Relaxed surfaces of Mn2AlC (P63/mmc)

Miller indices refer to the conventional cell with roughly a = 2.9 Å, c = 12.4 Å. A slab's termination, or an adsorbate's site, needn't be the most stable one. Unless it was free, the lattice is the bulk crystal's, which may come from another functional.

A (10-12) slab (10 Al, 10 C and 20 Mn atoms, net moment 2.9 μB), relaxed in r2SCAN:
40
Lattice="2.8545 0 0 0 13.7268 0 0 0 25.8272" pbc="T T F"
Mn 0 4.28 7.138
Al 0 1.657 7.88
Mn 1.427 13.152 7.976
C 1.427 5.139 8.144
C 0 11.846 8.183
Al 0 8.396 8.686
Mn 1.427 10.628 8.687
Mn 0 5.785 9.323
Mn 1.427 3.42 9.406
Al 1.427 0.889 10.249
Mn 0 12.371 10.247
C 0 4.183 10.549
C 1.427 11.051 10.616
Al 1.427 7.47 10.928
Mn 0 9.758 11.009
Mn 1.427 4.9 11.709
Mn 0 2.586 11.766
Al 0 0.025 12.568
Mn 1.427 11.496 12.558
C 1.427 3.302 12.914
C 0 10.165 12.914
Al 0 6.579 13.26
Mn 1.427 8.835 13.27
Mn 1.427 1.704 14.119
Mn 0 4.017 14.062
Mn 0 10.572 14.818
Al 1.427 12.86 14.899
C 1.427 9.279 15.211
C 0 2.421 15.278
Al 1.427 5.715 15.579
Mn 0 7.96 15.58
Mn 1.427 3.184 16.422
Mn 0 0.819 16.505
Mn 1.427 9.702 17.14
Al 0 11.935 17.141
C 0 8.485 17.644
C 1.427 1.465 17.684
Al 0 4.947 17.947
Mn 1.427 7.179 17.851
Mn 0 2.324 18.689
